Relaxed crystal structures

MgPo (F-43m), relaxed in r2SCAN+rVV10:
{"group": "F-43m", "cell": {"a": 6.626}, "sites": [["Mg", "4a", 0, 0, 0], ["Po", "4c", 0.25, 0.25, 0.25]]}
